Relaxed structures from a DFT study of interstitial H in amorphous In-Zn oxide (In:Zn = 1:3)

They can include metastable forms and reference structures, such as a clean host or a free molecule. Learned potentials proposed many of the starting structures, and made any amorphous part.

A periodic cell (HIn18O81Zn54, charge -1), relaxed in r2SCAN:
154
Lattice="12.3486 0 0 0 12.3486 0 0 0 12.3486" pbc="T T T"
O 5.934 6.867 0.177
O 7.318 10.877 0.155
In 12.347 11.602 0.152
In 5.693 1.945 0.331
In 11.577 2.298 0.411
O 1.087 7.391 0.366
In 7.036 8.709 0.362
O 7.833 1.404 0.533
O 4.53 0.086 0.588
O 11.439 9.837 0.555
O 3.268 2.626 0.761
Zn 4.211 6.304 0.845
O 0.917 1.015 0.912
O 0.672 3.976 1.068
Zn 0.057 5.872 1.148
O 8.953 7.987 1.083
O 3.456 8.053 1.511
O 8.021 5.197 1.59
Zn 9.907 9.662 1.634
Zn 9.649 4.1 1.736
Zn 4.121 3.958 1.944
H 3.322 5.366 1.857
Zn 9.02 1.12 2.128
Zn 1.53 8.227 2.055
Zn 7.074 11.18 2.116
O 10.512 2.384 2.236
O 5.804 2.964 2.201
O 9.036 11.448 2.195
In 1.722 2.435 2.405
Zn 4.035 11.921 2.378
O 6.647 9.176 2.47
Zn 8.957 6.696 2.624
Zn 6.614 4.657 2.755
O 0.194 6.804 2.995
In 4.794 8.323 3.101
O 5.886 12.199 3.206
O 2.655 0.67 3.3
O 10.221 5.207 3.253
O 0.971 9.58 3.262
O 5.168 6.059 3.421
O 3.901 10.288 3.41
O 11.761 12.251 3.37
Zn 6.597 1.653 3.486
O 3.215 3.48 3.585
O 10.023 9.301 3.564
Zn 1.165 11.629 3.733
O 8.432 1.566 3.929
Zn 11.334 1.704 3.911
Zn 10.179 11.31 3.886
Zn 8.025 9.095 3.983
O 0.471 3.011 4.08
In 12.209 5.053 4.131
In 11.776 8.38 4.321
O 8.179 7.219 4.383
Zn 3.806 1.872 4.475
O 7.386 4.525 4.561
Zn 3.645 5.165 4.581
Zn 2.497 9.429 4.702
Zn 5.258 10.958 4.66
Zn 6.495 6.332 4.801
Zn 9.27 4.567 4.963
O 3.979 8.139 5.025
O 5.65 1.991 5.161
O 1.733 5.243 5.253
O 6.748 9.863 5.319
O 1.728 11.137 5.559
Zn 8.839 1.425 5.785
O 10.854 1.584 5.802
Zn 1.528 3.297 5.83
O 0.999 8.456 5.755
O 9.681 11.272 5.76
O 10.993 4.802 5.881
O 10.518 7.844 6.041
O 2.889 1.963 6.188
In 6.593 3.56 6.226
O 4.622 4.489 6.164
Zn 5.374 8.624 6.317
Zn 1.601 6.782 6.447
Zn 5.715 0.621 6.491
Zn 8.351 7.574 6.505
O 4.55 11.469 6.461
Zn 2.732 0.049 6.597
O 6.366 6.944 6.593
Zn 7.878 10.902 6.569
O 8.739 3.284 6.687
Zn 10.233 9.569 6.81
Zn 0.859 10.081 6.914
Zn 10.986 12.347 6.932
O 7.612 0.453 7.03
In 11.092 3.125 7.252
Zn 10.756 6.244 7.322
Zn 3.907 3.003 7.486
O 8.45 9.342 7.642
O 0.866 3.301 7.744
O 11.531 10.669 7.726
In 4.958 5.824 7.79
O 2.966 6.543 7.831
O 8.841 6.348 7.94
O 0.249 6.422 7.929
O 5.17 1.57 8.115
O 4.886 8.885 8.146
O 6.491 4.187 8.21
Zn 5.034 10.755 8.298
O 1.992 0.151 8.36
O 11.156 1.304 8.474
Zn 1.748 4.995 8.596
O 1.565 9.369 8.599
Zn 3.169 8.275 8.673
In 8.476 4.314 8.765
O 10.56 4.409 8.825
Zn 0.164 7.987 8.91
O 3.64 4.149 8.985
In 7.041 0.999 9.078
In 0.785 1.58 9.26
O 6.666 11.245 9.326
Zn 7.641 6.97 9.397
Zn 8.182 9.977 9.509
Zn 3.989 1.056 9.576
O 5.743 6.391 9.665
Zn 11.097 10.602 9.693
O 8.57 2.233 9.781
In 1.965 10.974 9.887
O 3.991 11.396 9.852
Zn 10.148 0.931 10.077
O 11.332 8.727 10.13
O 9.371 11.429 10.153
Zn 4.995 4.544 10.389
O 0.129 11.858 10.382
O 1.047 5.228 10.456
O 2.523 1.72 10.63
In 11.3 4.701 10.718
O 8.458 5.566 10.665
Zn 5.033 7.765 10.744
O 3.084 8.168 10.672
O 8.014 8.409 10.712
O 5.725 1.09 10.757
O 0.044 2.807 10.855
Zn 2.135 6.622 11.218
In 5.595 11.361 11.287
Zn 8.283 2.887 11.628
In 2.075 3.637 11.589
O 6.332 3.717 11.608
O 3.545 5.24 11.628
Zn 9.357 7.151 11.599
O 5.173 9.397 11.83
Zn 11.91 8.254 11.889
O 11.064 6.349 12.041
O 10.571 0.555 12.071
O 2.095 10.916 12.098
Zn 8.843 11.984 12.127
O 10.014 3.66 12.162
Zn 7.169 5.408 12.16
Zn 2.719 0.65 12.334
Zn 3.242 9.348 12.336

A periodic cell (HIn18O81Zn54, charge -1), relaxed in HSE06:
154
Lattice="12.3486 0 0 0 12.3486 0 0 0 12.3486" pbc="T T T"
O 7.316 10.874 0.146
In 0.001 11.602 0.119
O 5.936 6.873 0.172
In 5.748 1.92 0.331
In 11.567 2.285 0.408
O 1.073 7.388 0.374
In 7.039 8.711 0.355
O 7.855 1.4 0.525
O 4.539 0.109 0.585
O 11.442 9.854 0.553
O 3.193 2.613 0.781
O 0.89 0.998 0.92
Zn 4.215 6.314 0.857
O 0.641 3.973 1.07
Zn 0.038 5.874 1.147
O 8.943 7.982 1.081
O 3.451 8.062 1.513
O 8.016 5.18 1.59
Zn 9.918 9.649 1.64
Zn 9.647 4.084 1.739
Zn 4.103 3.916 1.921
H 3.345 5.363 1.884
Zn 9.034 1.099 2.133
Zn 1.526 8.211 2.065
Zn 7.073 11.173 2.106
O 10.515 2.369 2.23
O 5.801 2.952 2.184
O 9.034 11.434 2.201
In 1.7 2.428 2.41
Zn 4.044 11.948 2.384
O 6.642 9.171 2.457
Zn 8.943 6.676 2.628
Zn 6.6 4.653 2.755
O 0.172 6.793 3.01
In 4.79 8.345 3.086
O 5.894 12.202 3.203
O 2.65 0.68 3.298
O 10.221 5.188 3.257
O 0.973 9.566 3.274
O 5.174 6.075 3.41
O 3.905 10.3 3.395
O 11.764 12.253 3.431
Zn 6.597 1.653 3.497
O 3.198 3.485 3.576
O 10.039 9.294 3.568
Zn 1.17 11.628 3.749
O 8.433 1.572 3.925
Zn 11.331 1.71 3.925
Zn 10.182 11.297 3.891
Zn 8.022 9.087 3.974
O 0.466 3.019 4.074
In 12.202 5.048 4.138
In 11.787 8.377 4.326
O 8.176 7.222 4.385
Zn 3.795 1.894 4.478
O 7.381 4.535 4.553
Zn 3.642 5.162 4.563
Zn 2.501 9.433 4.702
Zn 5.257 10.955 4.655
Zn 6.491 6.338 4.8
Zn 9.272 4.55 4.963
O 4.001 8.164 5.002
O 5.648 2.012 5.164
O 1.724 5.247 5.246
O 6.752 9.868 5.31
O 1.746 11.137 5.571
Zn 8.836 1.431 5.785
O 10.846 1.605 5.819
Zn 1.528 3.307 5.83
O 1.001 8.452 5.757
O 9.677 11.287 5.765
O 11.002 4.796 5.886
O 10.53 7.858 6.034
O 2.889 1.973 6.191
In 6.595 3.583 6.209
O 4.628 4.501 6.153
Zn 5.375 8.622 6.32
Zn 5.715 0.652 6.501
Zn 1.591 6.774 6.455
Zn 8.334 7.576 6.525
O 4.568 11.492 6.457
Zn 2.74 0.057 6.607
O 6.354 6.939 6.597
Zn 7.877 10.908 6.559
O 8.731 3.298 6.669
Zn 10.222 9.58 6.803
Zn 10.996 0.004 6.93
Zn 0.872 10.072 6.913
O 7.606 0.458 7.036
In 11.101 3.132 7.263
Zn 10.762 6.26 7.297
Zn 3.932 3.01 7.477
O 8.447 9.347 7.636
O 0.863 3.304 7.746
O 11.541 10.664 7.707
In 4.951 5.814 7.791
O 2.971 6.55 7.826
O 8.85 6.344 7.944
O 0.243 6.43 7.943
O 5.172 1.577 8.136
O 4.881 8.903 8.139
O 6.506 4.196 8.182
Zn 5.03 10.766 8.3
O 2.01 0.18 8.376
O 11.18 1.308 8.473
Zn 1.755 4.999 8.608
O 1.589 9.387 8.61
In 8.478 4.314 8.745
Zn 3.181 8.271 8.683
O 10.547 4.378 8.844
Zn 0.19 8.006 8.91
O 3.656 4.169 8.965
In 7.034 0.992 9.077
In 0.795 1.599 9.259
O 6.664 11.251 9.332
Zn 7.632 6.95 9.406
Zn 8.176 9.975 9.508
Zn 3.991 1.057 9.596
O 5.731 6.381 9.658
Zn 11.108 10.599 9.675
O 8.559 2.219 9.765
In 1.97 10.998 9.879
O 3.992 11.4 9.861
Zn 10.152 0.927 10.059
O 11.352 8.733 10.129
O 9.38 11.423 10.14
Zn 4.975 4.548 10.404
O 0.136 11.858 10.369
O 1.047 5.212 10.466
O 2.521 1.744 10.633
In 11.305 4.687 10.719
O 8.441 5.549 10.664
O 3.094 8.133 10.679
O 8.004 8.4 10.71
O 5.74 1.077 10.763
Zn 5.042 7.754 10.757
O 0.04 2.799 10.862
Zn 2.135 6.6 11.251
In 5.593 11.359 11.287
Zn 8.297 2.884 11.605
In 2.043 3.632 11.617
O 6.323 3.702 11.614
Zn 9.343 7.129 11.602
O 3.532 5.21 11.66
O 5.18 9.403 11.828
Zn 11.903 8.263 11.892
O 11.062 6.342 12.019
O 10.575 0.551 12.056
O 2.096 10.92 12.078
Zn 8.845 11.978 12.102
O 10.021 3.655 12.159
Zn 7.156 5.394 12.165
Zn 2.713 0.668 12.341
Zn 3.244 9.344 12.313
